Relaxed structures from a DFT study of HCN adsorbed on Ir(211)

They can include metastable forms and reference structures, such as a clean host or a free molecule. Learned potentials proposed many of the starting structures, and made any amorphous part.

A slab (CHIr72N), relaxed in rev-vdW-DF2 with the first 36 atoms held:
75
Lattice="10.5678 0 0 -2.1136 10.3543 0 0 0 25" pbc="T T F"
Ir 9.511 0.863 6
Ir 7.397 2.589 6
Ir 5.284 4.314 6
Ir 3.17 6.04 6
Ir 1.057 7.766 6
Ir -1.057 9.492 6
Ir 3.523 0 6.788
Ir 1.409 1.726 6.788
Ir -0.705 3.451 6.788
Ir 7.75 5.177 6.788
Ir 5.636 6.903 6.788
Ir 3.523 8.629 6.788
Ir 5.988 0.863 7.575
Ir 3.875 2.589 7.575
Ir 1.761 4.314 7.575
Ir -0.352 6.04 7.575
Ir 8.102 7.766 7.575
Ir 5.988 9.492 7.575
Ir 0 0 8.363
Ir 8.454 1.726 8.363
Ir 6.341 3.451 8.363
Ir 4.227 5.177 8.363
Ir 2.114 6.903 8.363
Ir 0 8.629 8.363
Ir 2.466 0.863 9.151
Ir 0.352 2.589 9.151
Ir 8.806 4.314 9.151
Ir 6.693 6.04 9.151
Ir 4.579 7.766 9.151
Ir 2.466 9.492 9.151
Ir 7.045 0 9.938
Ir 4.932 1.726 9.938
Ir 2.818 3.451 9.938
Ir 0.705 5.177 9.938
Ir -1.409 6.903 9.938
Ir 7.045 8.629 9.938
Ir 9.498 0.845 10.719
Ir 7.377 2.573 10.713
Ir 5.267 4.295 10.716
Ir 3.156 6.022 10.719
Ir 1.04 7.747 10.718
Ir -1.074 9.467 10.718
Ir 1.388 1.702 11.457
Ir 9.84 3.425 11.457
Ir 7.73 5.159 11.451
Ir 5.615 6.885 11.461
Ir 3.506 8.606 11.461
Ir 1.388 10.331 11.451
Ir 6.003 0.865 12.275
Ir 3.883 2.593 12.258
Ir 1.764 4.327 12.258
Ir -0.35 6.055 12.258
Ir 8.074 7.79 12.29
Ir 5.998 9.503 12.265
Ir -0.001 0.008 13.133
Ir 8.45 1.728 13.121
Ir 6.344 3.459 13.142
Ir 0.007 8.635 13.142
Ir 4.227 5.179 13.152
Ir 2.117 6.91 13.15
Ir 2.447 0.855 13.775
Ir 0.348 2.587 13.777
Ir 8.801 4.303 13.774
Ir 6.674 6.008 13.767
Ir 4.559 7.737 13.781
Ir 2.44 9.485 13.772
Ir 4.844 1.67 14.501
Ir 2.767 3.381 14.5
Ir 0.642 5.113 14.502
Ir 9.104 6.814 14.495
Ir 6.924 0.003 14.567
Ir 7.132 8.527 14.612
N 6.398 9.514 16.084
C 7.666 0.027 16.426
H 7.505 0.52 17.388

A slab (CHIr72N), relaxed in rev-vdW-DF2 with the first 36 atoms held:
75
Lattice="10.5678 0 0 -2.1136 10.3543 0 0 0 25" pbc="T T F"
Ir 9.511 0.863 6
Ir 7.397 2.589 6
Ir 5.284 4.314 6
Ir 3.17 6.04 6
Ir 1.057 7.766 6
Ir -1.057 9.492 6
Ir 3.523 0 6.788
Ir 1.409 1.726 6.788
Ir -0.705 3.451 6.788
Ir 7.75 5.177 6.788
Ir 5.636 6.903 6.788
Ir 3.523 8.629 6.788
Ir 5.988 0.863 7.575
Ir 3.875 2.589 7.575
Ir 1.761 4.314 7.575
Ir -0.352 6.04 7.575
Ir 8.102 7.766 7.575
Ir 5.988 9.492 7.575
Ir 0 0 8.363
Ir 8.454 1.726 8.363
Ir 6.341 3.451 8.363
Ir 4.227 5.177 8.363
Ir 2.114 6.903 8.363
Ir 0 8.629 8.363
Ir 2.466 0.863 9.151
Ir 0.352 2.589 9.151
Ir 8.806 4.314 9.151
Ir 6.693 6.04 9.151
Ir 4.579 7.766 9.151
Ir 2.466 9.492 9.151
Ir 7.045 0 9.938
Ir 4.932 1.726 9.938
Ir 2.818 3.451 9.938
Ir 0.705 5.177 9.938
Ir -1.409 6.903 9.938
Ir 7.045 8.629 9.938
Ir 9.491 0.849 10.715
Ir 7.386 2.575 10.713
Ir 5.274 4.292 10.715
Ir 3.157 6.02 10.711
Ir 1.046 7.752 10.698
Ir -1.074 9.474 10.711
Ir 1.384 1.708 11.452
Ir 9.842 3.426 11.461
Ir 7.729 5.151 11.461
Ir 5.624 6.875 11.452
Ir 3.503 8.601 11.461
Ir 1.386 10.329 11.461
Ir -0.359 6.031 12.232
Ir 5.969 0.839 12.276
Ir 3.882 2.594 12.257
Ir 1.76 4.326 12.257
Ir 8.113 7.766 12.257
Ir 5.992 9.499 12.257
Ir 8.454 1.726 13.146
Ir 6.341 3.451 13.146
Ir 4.226 5.176 13.124
Ir -2.114 10.353 13.124
Ir 2.161 6.87 13.153
Ir -0.042 8.668 13.153
Ir 2.438 0.911 13.791
Ir 0.334 2.559 13.781
Ir 8.792 4.297 13.78
Ir 6.667 6.017 13.781
Ir 4.632 7.748 13.791
Ir 2.475 9.502 13.895
Ir 4.862 1.682 14.507
Ir 2.75 3.405 14.503
Ir 0.66 5.146 14.548
Ir 9.136 6.853 14.548
Ir 7.013 8.553 14.502
Ir 4.903 10.277 14.507
N 1.219 7.965 14.588
C 0.483 7.063 15.402
H 0.603 7.212 16.488

A slab (CHIr72N), relaxed in rev-vdW-DF2 with the first 36 atoms held:
75
Lattice="10.5678 0 0 -2.1136 10.3543 0 0 0 25" pbc="T T F"
Ir 9.511 0.863 6
Ir 7.397 2.589 6
Ir 5.284 4.314 6
Ir 3.17 6.04 6
Ir 1.057 7.766 6
Ir -1.057 9.492 6
Ir 3.523 0 6.788
Ir 1.409 1.726 6.788
Ir -0.705 3.451 6.788
Ir 7.75 5.177 6.788
Ir 5.636 6.903 6.788
Ir 3.523 8.629 6.788
Ir 5.988 0.863 7.575
Ir 3.875 2.589 7.575
Ir 1.761 4.314 7.575
Ir -0.352 6.04 7.575
Ir 8.102 7.766 7.575
Ir 5.988 9.492 7.575
Ir 0 0 8.363
Ir 8.454 1.726 8.363
Ir 6.341 3.451 8.363
Ir 4.227 5.177 8.363
Ir 2.114 6.903 8.363
Ir 0 8.629 8.363
Ir 2.466 0.863 9.151
Ir 0.352 2.589 9.151
Ir 8.806 4.314 9.151
Ir 6.693 6.04 9.151
Ir 4.579 7.766 9.151
Ir 2.466 9.492 9.151
Ir 7.045 0 9.938
Ir 4.932 1.726 9.938
Ir 2.818 3.451 9.938
Ir 0.705 5.177 9.938
Ir -1.409 6.903 9.938
Ir 7.045 8.629 9.938
Ir 9.496 0.845 10.719
Ir 7.38 2.569 10.718
Ir 5.266 4.29 10.717
Ir 3.157 6.022 10.719
Ir 1.036 7.75 10.713
Ir -1.074 9.472 10.717
Ir 1.388 1.707 11.461
Ir 9.846 3.428 11.461
Ir 7.729 5.153 11.451
Ir 5.615 6.878 11.457
Ir 3.499 8.602 11.457
Ir 1.389 10.336 11.451
Ir 5.991 0.877 12.258
Ir 3.846 2.612 12.289
Ir 1.77 4.325 12.265
Ir -0.338 6.042 12.275
Ir 8.109 7.769 12.258
Ir 5.991 9.503 12.257
Ir 6.347 3.457 13.142
Ir 4.226 5.184 13.133
Ir 2.109 6.904 13.121
Ir 0.003 8.636 13.142
Ir 0 0.001 13.152
Ir 8.458 1.732 13.15
Ir 2.446 0.83 13.767
Ir 0.331 2.559 13.781
Ir 8.78 4.307 13.772
Ir 6.674 6.032 13.774
Ir 4.575 7.763 13.777
Ir 2.46 9.479 13.774
Ir 4.876 1.636 14.495
Ir 9.071 6.846 14.501
Ir 6.993 8.557 14.5
Ir 4.869 10.29 14.502
Ir 2.905 3.349 14.612
Ir 0.583 5.179 14.567
N 2.172 4.338 16.082
C 1.325 5.202 16.427
H 1.16 5.692 17.389

A slab (CHIr72N), relaxed in rev-vdW-DF2 with the first 36 atoms held:
75
Lattice="10.5678 0 0 -2.1136 10.3543 0 0 0 25" pbc="T T F"
Ir 9.511 0.863 6
Ir 7.397 2.589 6
Ir 5.284 4.314 6
Ir 3.17 6.04 6
Ir 1.057 7.766 6
Ir -1.057 9.492 6
Ir 3.523 0 6.788
Ir 1.409 1.726 6.788
Ir -0.705 3.451 6.788
Ir 7.75 5.177 6.788
Ir 5.636 6.903 6.788
Ir 3.523 8.629 6.788
Ir 5.988 0.863 7.575
Ir 3.875 2.589 7.575
Ir 1.761 4.314 7.575
Ir -0.352 6.04 7.575
Ir 8.102 7.766 7.575
Ir 5.988 9.492 7.575
Ir 0 0 8.363
Ir 8.454 1.726 8.363
Ir 6.341 3.451 8.363
Ir 4.227 5.177 8.363
Ir 2.114 6.903 8.363
Ir 0 8.629 8.363
Ir 2.466 0.863 9.151
Ir 0.352 2.589 9.151
Ir 8.806 4.314 9.151
Ir 6.693 6.04 9.151
Ir 4.579 7.766 9.151
Ir 2.466 9.492 9.151
Ir 7.045 0 9.938
Ir 4.932 1.726 9.938
Ir 2.818 3.451 9.938
Ir 0.705 5.177 9.938
Ir -1.409 6.903 9.938
Ir 7.045 8.629 9.938
Ir 9.493 0.846 10.709
Ir 7.386 2.563 10.722
Ir 5.271 4.3 10.712
Ir 3.153 6.017 10.716
Ir 1.044 7.744 10.716
Ir -1.067 9.469 10.707
Ir 1.383 1.703 11.449
Ir 9.824 3.405 11.475
Ir 7.729 5.15 11.45
Ir 5.615 6.887 11.461
Ir 3.502 8.603 11.459
Ir 1.394 10.327 11.45
Ir 3.88 2.603 12.245
Ir 6.003 0.86 12.269
Ir 1.763 4.323 12.255
Ir -0.343 6.043 12.256
Ir 8.081 7.79 12.276
Ir 5.988 9.498 12.254
Ir 0.039 0.017 13.076
Ir 6.351 3.437 13.123
Ir 2.122 6.909 13.149
Ir -0.019 8.622 13.124
Ir 4.247 5.171 13.158
Ir 8.49 1.736 13.357
Ir 2.462 0.854 13.77
Ir 0.396 2.598 13.784
Ir 8.789 4.344 13.784
Ir 6.678 6.034 13.77
Ir 4.55 7.719 13.766
Ir 2.424 9.468 13.771
Ir 4.844 1.658 14.493
Ir 2.787 3.387 14.498
Ir 0.655 5.131 14.502
Ir 9.099 6.84 14.497
Ir 7.119 8.599 14.567
Ir 4.744 10.305 14.57
C 8.507 1.079 15.316
N 6.629 10.142 15.595
H 8.499 1.805 16.14

A slab (CHIr72N), relaxed in rev-vdW-DF2 with the first 36 atoms held:
75
Lattice="10.5678 0 0 -2.1136 10.3543 0 0 0 25" pbc="T T F"
Ir 9.511 0.863 6
Ir 7.397 2.589 6
Ir 5.284 4.314 6
Ir 3.17 6.04 6
Ir 1.057 7.766 6
Ir -1.057 9.492 6
Ir 3.523 0 6.788
Ir 1.409 1.726 6.788
Ir -0.705 3.451 6.788
Ir 7.75 5.177 6.788
Ir 5.636 6.903 6.788
Ir 3.523 8.629 6.788
Ir 5.988 0.863 7.575
Ir 3.875 2.589 7.575
Ir 1.761 4.314 7.575
Ir -0.352 6.04 7.575
Ir 8.102 7.766 7.575
Ir 5.988 9.492 7.575
Ir 0 0 8.363
Ir 8.454 1.726 8.363
Ir 6.341 3.451 8.363
Ir 4.227 5.177 8.363
Ir 2.114 6.903 8.363
Ir 0 8.629 8.363
Ir 2.466 0.863 9.151
Ir 0.352 2.589 9.151
Ir 8.806 4.314 9.151
Ir 6.693 6.04 9.151
Ir 4.579 7.766 9.151
Ir 2.466 9.492 9.151
Ir 7.045 0 9.938
Ir 4.932 1.726 9.938
Ir 2.818 3.451 9.938
Ir 0.705 5.177 9.938
Ir -1.409 6.903 9.938
Ir 7.045 8.629 9.938
Ir 9.494 0.84 10.719
Ir 7.381 2.574 10.709
Ir 5.268 4.298 10.714
Ir 3.151 6.018 10.717
Ir 1.047 7.747 10.713
Ir -1.073 9.474 10.724
Ir 1.373 1.685 11.468
Ir 9.826 3.406 11.466
Ir 7.728 5.157 11.455
Ir 5.612 6.88 11.458
Ir 3.505 8.603 11.463
Ir 1.396 10.329 11.454
Ir 3.878 2.596 12.249
Ir 5.989 9.492 12.235
Ir 5.999 0.869 12.254
Ir 1.768 4.326 12.252
Ir -0.345 6.047 12.252
Ir 8.1 7.761 12.25
Ir 6.348 3.437 13.124
Ir 4.236 5.177 13.133
Ir 2.117 6.919 13.14
Ir -0.017 8.637 13.123
Ir 0.038 0.047 13.27
Ir 8.477 1.764 13.287
Ir 2.504 0.86 13.789
Ir 0.393 2.656 13.789
Ir 8.791 4.337 13.788
Ir 6.671 6.007 13.775
Ir 4.566 7.737 13.788
Ir 2.429 9.469 13.783
Ir 4.88 1.659 14.498
Ir 2.797 3.401 14.501
Ir 0.656 5.152 14.504
Ir 9.102 6.829 14.495
Ir 6.984 8.549 14.524
Ir 4.856 10.285 14.494
N 7.627 10.334 15.114
C 8.694 0.89 15.178
H 8.646 1.52 16.08
